Relaxed structures: amorphous Al66Lu20La14 oxide

A learned potential made each cell by melting and quenching, and DFT then relaxed it at 0 K.

A cell of the glass, with its volume free (Al26La6Lu8O60), relaxed in r2SCAN+rVV10:
100
Lattice="10.9191 0 0 0 10.9191 0 0 0 10.9191" pbc="T T T"
O 4.158 4.702 0.107
O 8.21 10.447 0.099
Lu 5.854 3.243 0.21
Al 1.532 1.504 0.287
O 3.128 0.862 0.833
O 9.467 2.162 1.047
Lu 8.977 5.68 1.054
O 10.582 7.142 1.069
O 4.647 7.136 1.211
Al 6.34 6.925 1.267
Lu 9.906 0.01 1.407
O 5.692 1.522 1.517
Al 3.682 5.673 1.516
O 6.697 5.128 1.644
La 2.833 8.841 1.56
Lu 6.651 10.312 1.571
O 0.885 1.904 1.934
O 10.779 4.62 1.859
O 2.287 6.604 2.007
Al 10.436 3.005 2.235
Al 4.251 0.962 2.284
Al 0.654 6.132 2.252
O 6.981 8.19 2.325
O 1.073 10.161 2.469
O 4.572 10.195 2.764
O 8.233 0.1 2.866
Al 1.555 0.759 3.144
O 4.105 4.932 3.074
O 3.076 1.584 3.373
Al 6.926 4.983 3.419
O 8.604 5.502 3.355
O 9.821 2.774 3.845
O 0.362 6.324 3.956
Al 7.002 7.997 4.091
O 6.087 6.409 4.253
Al 4.287 6.121 4.374
O 5.507 1.018 4.523
O 6.621 3.676 4.513
Al 9.654 6.31 4.542
O 0.678 0.902 4.628
Al 4.861 10.306 4.585
La 7.782 1.405 4.715
O 3.147 7.383 4.784
O 8.57 7.711 4.819
O 6.092 9.166 4.95
La 4.09 2.883 5.025
Al 0.07 2.526 5.094
O 3.218 10.254 5.322
O 1.487 3.443 5.562
Al 2.436 8.692 5.663
O 0.667 8.87 5.663
Al 0.204 10.561 5.746
O 4.151 5.11 5.81
O 9.395 10.689 6.096
O 10.072 5.973 6.247
La 1.642 5.625 6.268
O 10.21 2.113 6.572
La 6.457 5.02 6.683
La 9.281 8.321 6.985
O 3.202 1.702 7.1
O 5.87 2.581 7.05
O 1.115 0.087 7.243
Al 2.991 10.751 7.176
O 2.806 8.818 7.414
O 8.188 3.771 7.537
O 4.848 10.686 7.462
Al 9.458 0.879 7.674
Al 4.796 1.484 7.846
Lu 1.126 2.307 7.842
O 7.888 6.572 7.933
O 0.71 4.41 8.144
O 7.709 0.912 8.158
Lu 9.617 5.181 8.268
Al 7.102 2.696 8.421
O 3.156 4.994 8.45
O 9.631 10.161 8.601
Lu 4.59 9.005 8.783
O 6.981 9.019 8.792
O 10.671 7.411 8.924
O 10.147 1.903 9.042
O 5.256 6.909 8.991
O 5.97 4.281 9.057
Lu 0.893 9.734 9.128
O 2.924 10.75 9.143
Al 6.986 7.305 9.221
Al 7.979 10.397 9.286
Al 4.575 5.301 9.376
Al 1.878 4.456 9.533
O 4.946 1.756 9.589
O 1.81 2.726 9.981
O 7.55 2.532 10.131
Al 4.081 0.439 10.338
Al 9.266 2.722 10.315
O 9.393 4.486 10.298
Al 0.633 7.089 10.446
O 1.851 8.374 10.463
O 1.409 5.588 10.67
O 0.531 0.147 10.754
O 7.47 6.953 10.841
O 4.979 9.915 10.774

A cell of the glass, with its volume free (Al27La5Lu8O60), relaxed in r2SCAN+rVV10:
100
Lattice="10.8258 0 0 0 10.8258 0 0 0 10.8258" pbc="T T T"
Lu 7.502 2.899 0.147
Lu 4.711 4.046 0.094
O 1.867 7.743 0.344
Al 6.818 6.084 0.412
Al 3.176 8.91 0.353
O 1.719 2.708 0.496
Al 6.432 9.086 0.487
O 5.324 1.924 0.86
O 9.264 3.879 1.195
O 6.482 4.586 1.219
Al 2.1 4.272 1.332
Al 0.711 6.907 1.416
O 6.978 7.597 1.368
O 9.959 7.829 1.384
La 9.626 10.599 1.368
La 3.168 1.15 1.483
O 6.255 10.19 1.841
Al 6.143 1.06 2.132
O 3.322 9.453 2.066
O 3.635 4.056 2.241
O 1.054 5.286 2.334
Al 8.485 7.734 2.391
O 7.567 2.001 2.466
Al 9.101 2.967 2.635
O 0.755 10.41 2.741
O 10.21 1.67 2.807
O 1.369 7.602 3.082
O 8.676 9.33 3.1
Al 1.937 9.238 3.156
O 2.197 1.835 3.519
O 5.086 6.6 3.503
O 5.126 1.122 3.609
Al 4.304 5.01 3.574
O 8.155 6.498 3.579
Al 0.669 1.047 3.775
Al 1.324 6.039 3.928
La 5.002 9.431 4.018
O 8.697 3.601 4.169
Al 6.583 6.741 4.331
Lu 6.924 2.478 4.615
O 2.882 5.498 4.63
O 2.647 9.993 4.615
O 5.309 4.04 4.687
O 0.04 6.042 5.086
O 6.748 8.371 5.07
La 9.236 9.736 5.252
O 7.426 0.613 5.395
La 3.456 1.676 5.419
Lu 8.854 5.281 5.389
O 0.233 0.647 5.461
O 6.749 5.994 5.942
O 0.538 8.611 5.908
O 3.468 7.959 6.026
Al 2.17 9.151 6.108
Al 3.24 6.259 6.246
O 4.876 10.436 6.301
O 1.444 2.838 6.369
Al 5.785 4.399 6.442
O 8.977 7.351 6.469
O 7.461 3.653 6.62
Al 10.804 7.112 6.645
Al 6.526 0.001 6.742
Al 7.255 7.814 6.734
O 5.038 2.705 6.839
Al 0.28 1.608 6.96
O 10.019 4.351 6.992
O 1.687 5.925 7.006
Al 0.934 4.322 7.138
O 4.517 5.446 7.237
O 7.76 9.592 7.216
O 9.411 1.625 7.534
Al 8.807 3.306 7.749
O 2.287 9.964 7.669
O 5.967 7.832 7.929
Lu 4.362 9.375 8.288
O 6.197 0.638 8.388
O 0.02 7.243 8.402
Al 5.228 2.174 8.528
O 1.078 1.333 8.602
Al 4.947 6.581 8.595
O 1.286 4.101 8.827
O 3.452 7.479 8.776
Lu 8.513 0.04 8.958
Al 1.294 10.456 9.092
O 3.672 2.328 9.384
O 6.163 3.345 9.372
O 8.959 3.662 9.437
Lu 1.763 6.252 9.366
Al 1.943 2.655 9.515
O 10.474 9.944 9.563
Lu 9.605 7.813 9.988
O 5.485 6.005 10.108
O 7.893 9.235 10.314
O 8.338 6.101 10.371
O 2.472 10.36 10.398
O 4.849 9.041 10.52
Al 9.572 4.83 10.593
O 8.457 1.053 10.759
O 2.847 5.076 10.804
O 0.095 5.917 10.794

A cell of the glass, with its volume free (Al26La6Lu8O60), relaxed in r2SCAN+rVV10:
100
Lattice="10.8467 0 0 0 10.8467 0 0 0 10.8467" pbc="T T T"
Al 9.74 7.53 0.053
O 4.483 7.308 0.198
O 4.591 3.19 0.321
Lu 5.507 1.272 0.508
O 7.513 2.419 0.515
O 0.059 6.241 0.492
O 8.344 10.505 0.476
O 0.644 2.963 0.623
O 2.116 9.445 0.637
O 2.745 5.222 0.889
Lu 4.975 5.157 0.908
Al 10.807 4.553 1.028
O 5.47 9.656 0.965
O 9.018 4.492 1.221
O 9.155 8.078 1.706
Al 4.724 8.252 1.728
O 0.116 10.636 1.993
Lu 7.346 9.556 2.138
Al 7.531 2.391 2.285
O 6.077 7.206 2.424
Al 1.963 9.68 2.36
O 6.593 0.857 2.483
Al 2.531 4.889 2.636
O 0.576 4.618 2.665
O 3.331 8.464 2.718
Al 10.186 9.216 2.771
O 6.349 3.595 2.852
La 8.317 5.95 2.866
La 0.775 2.105 3.039
O 4.433 5.238 3.105
O 2.937 3.258 3.186
O 2.477 0.226 3.28
O 8.947 2.252 3.317
O 0.849 8.642 3.377
Al 4.71 3.465 3.75
O 5.99 9.506 3.838
O 8.856 9.722 3.764
O 2.129 5.933 3.972
Al 5.393 6.463 3.952
Al 5.845 0.407 4.08
O 4.671 1.729 4.212
Al 0.519 5.325 4.373
O 9.92 6.42 4.379
Lu 2.436 7.882 4.641
Al 3.259 0.75 4.747
O 6.862 5.82 4.699
Al 8.484 1.917 4.963
O 0.276 3.707 5.02
O 4.596 7.512 5.088
O 7.142 0.757 5.242
O 1.846 1.474 5.527
Al 8.595 10.001 5.496
O 4.524 10.541 5.513
O 5.089 3.945 5.638
Al 5.534 8.974 5.575
O 9.49 0.771 5.904
O 8.066 3.333 5.925
Al 6.785 4.575 5.957
O 0.964 6.588 6.026
Al 10.177 7.228 5.957
O 7.269 8.978 6.144
O 9.897 8.932 6.247
Al 1.201 2.958 6.272
O 2.235 9.229 6.384
O 2.325 4.281 6.745
Al 3.972 3.751 7.046
O 9.343 6.271 7.156
La 0.556 10.774 7.186
La 5.609 0.972 7.357
Al 1.748 5.829 7.398
O 5.1 8.729 7.435
O 3.737 2.081 7.53
O 6.669 5.478 7.487
Al 3.34 8.558 7.545
O 0.252 2.391 7.593
Lu 7.601 7.442 7.743
Lu 8.978 2.426 7.859
O 2.867 6.965 8.059
O 6.74 2.826 8.307
O 4.339 4.466 8.606
Al 9.823 5.584 8.742
O 9.054 0.479 8.828
Al 6.076 4.4 8.778
O 0.728 5.525 8.772
O 3.212 9.378 9.092
O 9.172 4.015 9.289
O 7.341 8.82 9.302
O 1.184 0.495 9.425
O 6.109 0.221 9.527
O 8.838 6.713 9.652
Lu 5.276 8.943 9.746
Al 7.779 10.471 9.681
La 2.602 2.945 10.009
O 10.69 8.791 10.18
Al 2.505 10.513 10.185
O 6.661 4.938 10.353
La 2.04 7.184 10.426
O 3.53 0.925 10.679
Al 8.075 3.935 10.689
Lu 10.42 10.806 10.755

A cell of the glass, with its volume free (Al27La5Lu8O60), relaxed in r2SCAN+rVV10:
100
Lattice="10.7603 0 0 0 10.7603 0 0 0 10.7603" pbc="T T T"
O 0.173 6.466 0.03
Al 7.309 0.503 0.055
Al 9.281 5.827 0.111
O 7.985 2.126 0.227
Al 9.817 2.155 0.479
O 5.892 3.736 0.536
Al 1.86 6.391 0.452
Lu 3.088 9.259 0.593
Al 4.597 5.019 0.663
O 2.796 4.885 0.757
O 1.081 9.884 0.755
O 0.996 2.11 0.87
O 9.779 3.895 0.891
O 3.912 0.581 1.224
O 6.833 10.147 1.286
La 7.117 7.789 1.493
Al 0.695 0.523 1.707
O 9.708 0.846 1.721
O 8.576 5.94 1.73
O 5.096 6.288 1.703
O 2.417 7.441 1.803
O 4.724 8.947 2.113
Al 6.084 3.038 2.225
Al 8.913 4.343 2.365
Al 5.075 10.742 2.402
O 6.233 1.345 2.603
La 2.075 3.371 2.558
O 8.826 8.857 2.721
Al 4.494 7.371 2.948
Lu 8.074 0.114 3.009
O 4.525 3.476 2.955
O 7.401 3.836 3.038
O 1.573 0.943 3.12
O 1.229 5.496 3.352
Al 1.853 7.149 3.406
O 10.015 3.753 3.738
O 5.961 7.359 4.001
Al 9.581 8.06 4.038
O 4.189 10.673 3.999
O 0.563 7.985 4.171
O 9.191 6.349 4.323
O 3.315 7.617 4.291
Al 2.635 0.611 4.445
Al 10.611 5.33 4.433
O 8.953 0.995 4.725
Al 4.411 3.304 4.744
O 6.962 10.076 4.797
O 2.959 2.307 4.919
Al 9.564 2.569 5.043
La 7.006 5.425 5.03
O 3.598 4.845 5.127
Lu 5.147 9.133 5.166
O 9.205 8.889 5.561
O 5.843 3.125 5.706
O 1.754 10.465 5.661
Al 8.317 10.557 5.928
O 0.223 2.19 5.992
O 8.419 3.486 6.045
O 0.371 5.128 6.062
Lu 1.834 3.563 6.5
La 1.393 8.096 6.472
Al 4.059 5.627 6.606
Al 0.664 0.594 6.766
O 5.709 6.04 6.897
Al 8.871 7.834 6.923
Al 7.025 2.604 6.981
O 8.351 6.153 7.005
O 4.343 9.973 7.037
O 7.286 0.782 7.14
O 9.753 0.111 7.191
O 3.276 6.991 7.406
O 7.401 8.564 7.535
O 3.521 4.26 7.612
O 2.074 1.436 7.666
Lu 9.593 4.484 7.695
O 10.336 7.715 7.853
Al 2.907 10.594 7.892
O 1.345 9.771 8.069
O 8.413 2.667 8.413
O 0.736 3.922 8.439
Lu 6.062 9.977 8.409
Al 8.947 0.976 8.511
O 6.138 3.368 8.463
Lu 6.933 6.63 8.652
Al 4.536 3.858 8.906
Al 3.969 7.087 9.034
O 5.37 8.099 9.371
Lu 1.491 2.395 9.533
O 3.498 10.583 9.544
O 8.235 4.929 9.635
O 8.233 10.449 9.561
O 10.309 1.366 9.658
O 4.747 5.515 9.659
Al 7.333 3.361 9.839
La 10.353 8.921 9.81
O 5.908 0.881 9.859
O 3.673 2.681 9.889
O 2.635 7.505 10.049
O 8.415 7.406 10.256
Al 4.294 1.14 10.394

A cell of the glass, with its volume free (Al26La6Lu8O60), relaxed in r2SCAN+rVV10:
100
Lattice="10.8625 0 0 0 10.8625 0 0 0 10.8625" pbc="T T T"
La 8.274 4.178 0.264
O 5.75 9.155 0.301
La 2.449 0.89 0.381
O 1.249 9.452 0.514
Lu 5.202 6.875 0.737
Al 0.265 4.981 1.102
O 9.533 1.196 1.153
O 7.393 6.239 1.202
Al 5.425 3.288 1.254
O 9.491 8.81 1.334
O 3.751 2.724 1.376
O 1.893 5.278 1.58
O 10.202 6.372 1.643
O 10.087 3.764 1.786
O 4.855 4.951 1.824
Al 8.696 7.332 1.82
Al 5.347 9.647 1.908
O 3.779 10.429 2.021
O 6.904 2.97 2.148
Al 3.206 4.279 2.064
Al 10.371 2.147 2.318
La 1.069 7.911 2.411
O 1.256 1.862 2.506
O 5.064 7.998 2.517
O 6.574 10.28 2.978
O 8.008 7.614 3.426
La 6.997 5.097 3.699
Al 3.177 10.37 3.668
Lu 7.41 1.362 3.764
O 2.885 3.88 3.794
O 2.803 6.74 3.846
O 1.469 10.009 3.778
O 9.623 1.918 3.914
Al 2.217 2.226 3.948
Al 4.37 7.54 4.006
Al 7.5 9.156 4.067
O 3.575 1.133 4.26
O 0.423 4.924 4.524
O 0.137 7.735 4.489
Al 2.11 5.273 4.574
O 8.661 10.346 4.587
O 6.625 3.105 4.719
O 3.876 9.097 4.671
Lu 10.653 0.043 4.882
O 5.456 6.478 4.881
O 8.85 5.311 5.12
Al 10.304 6.293 5.137
O 1.28 1.921 5.401
O 6.043 0.676 5.641
Lu 10.324 3.201 5.604
O 6.616 8.851 5.653
Al 4.41 1.302 5.811
La 2.104 8.216 6.035
O 2.31 5.635 6.264
Al 6.097 7.266 6.366
O 4.593 2.89 6.472
Al 6.475 3.083 6.504
O 8.368 3.031 6.614
O 0.568 9.838 6.672
Al 6.591 10.284 6.727
O 10.202 1.321 6.888
O 6.391 4.832 6.938
O 10.42 6.667 6.915
O 3.479 0.363 6.98
Lu 4.189 4.914 7.035
O 4.577 7.186 7.238
Lu 8.554 5.145 7.285
O 7.547 7.16 7.376
O 8.111 10.689 7.476
Lu 1.348 0.798 7.563
Al 8.562 1.575 7.651
O 10.734 4.061 7.666
La 9.547 8.81 7.787
O 6.711 2.01 7.995
O 2.302 7.724 8.29
O 5.654 9.901 8.284
Lu 1.038 5.844 8.43
Al 4.079 10.707 8.551
O 3.17 5.295 8.839
Al 3.887 6.954 8.93
Al 7.258 6.933 9.136
Al 10.808 3.133 9.173
O 2.52 10.207 9.199
O 9.203 2.259 9.345
O 1.205 1.954 9.38
O 8.351 5.596 9.366
O 5.606 6.653 9.538
Al 6.075 1.782 9.587
O 7.886 8.501 9.6
O 0.206 7.897 9.657
O 9.95 10.404 9.702
O 4.497 1.039 9.758
Al 6.678 9.737 9.829
Al 1.972 8.601 9.865
O 7.255 0.525 10.23
O 0.125 4.562 10.231
Al 9.018 0.81 10.443
O 6.12 3.247 10.515
O 3.333 7.622 10.56
Al 10.429 9.138 10.803

A cell of the glass, with its volume free (Al26La6Lu8O60), relaxed in r2SCAN+rVV10:
100
Lattice="10.8739 0 0 0 10.8739 0 0 0 10.8739" pbc="T T T"
O 8.341 10.679 0.032
Al 5.882 7.294 0.12
O 8.869 2.559 0.307
O 4.294 6.574 0.445
Lu 6.83 2.287 0.522
La 1.954 4.207 0.496
O 6.27 8.89 0.628
Al 5.066 10.181 0.809
O 10.487 4.382 0.853
O 10.393 8.895 0.964
O 1.573 6.73 1.06
La 10.044 6.521 1.319
Al 1.202 0.717 1.355
O 5.372 0.939 1.375
Al 5.389 4.969 1.391
Al 9.201 10.193 1.436
O 1.074 2.431 1.629
Al 10.107 2.563 1.551
O 6.455 6.452 1.734
O 10.302 0.652 1.863
O 3.866 4.397 2.086
O 4.235 9.261 2.086
O 6.393 3.798 2.377
O 8.094 9.687 2.728
O 1.888 10.792 2.733
O 1.281 4.916 2.89
La 2.243 8.487 2.889
Lu 6.249 8.515 2.871
O 9.528 3.078 3.168
La 4.699 2.195 3.376
Al 2.915 5.041 3.433
Al 10.705 4.346 3.628
Lu 7.423 5.357 3.594
O 9.648 5.76 3.571
O 10.5 8.987 3.899
O 3.384 6.634 3.989
O 7.795 7.457 4.133
O 6.833 1.789 4.235
Al 8.783 8.92 4.186
Lu 0.409 0.004 4.339
Al 8.455 2.438 4.603
O 3.089 3.867 4.685
O 5.231 8.483 4.83
O 4.687 0.418 4.859
O 9.583 1.155 4.97
O 5.818 5.563 5.054
Al 4.658 6.859 5.187
O 8.226 4.142 5.274
O 0.209 4.226 5.341
O 1.983 9.481 5.283
O 8.247 9.66 5.693
Al 6.085 1.089 5.81
Al 1.848 4.059 5.923
Lu 9.714 5.873 5.927
Lu 3.959 9.752 6.053
Al 9.052 0.212 6.424
O 5.199 2.535 6.365
O 7.661 1.707 6.536
Lu 6.51 4.214 6.633
O 10.833 10.635 6.596
Al 1.05 9.275 6.84
O 2.23 2.659 6.863
O 2.068 5.496 6.934
O 4.331 7.251 6.902
O 0.405 7.655 6.996
O 8.125 6.469 7.254
La 6.932 8.44 7.338
O 5.594 10.689 7.257
Al 3.871 2.826 7.481
Al 3.578 5.928 7.793
O 4.511 4.468 7.867
O 2.401 9.908 7.925
O 10.31 5.422 8.008
O 8.31 10.829 8.059
Al 0.948 6.381 8.153
Al 7.929 1.811 8.308
La 0.943 1.409 8.431
O 9.653 2.13 8.405
O 7.553 3.821 8.514
O 3.763 1.563 8.678
Al 5.196 0.597 8.814
Al 9.203 6.766 8.808
O 8.51 8.374 9.046
O 2.526 6.383 9.164
O 10.738 10.043 9.315
O 6.539 1.521 9.382
O 6.172 6.693 9.371
Al 8.974 10.031 9.442
O 1.007 3.454 9.496
Lu 9.788 3.887 9.615
Al 6.942 5.109 9.597
O 10.867 7.165 9.64
Al 2.794 10.218 9.65
O 4.533 10.244 9.958
O 8.546 5.737 10.148
Al 0.402 8.754 10.32
O 2.2 8.782 10.486
O 1.893 0.503 10.629
Al 2.766 7.143 10.735
O 5.951 4.242 10.754
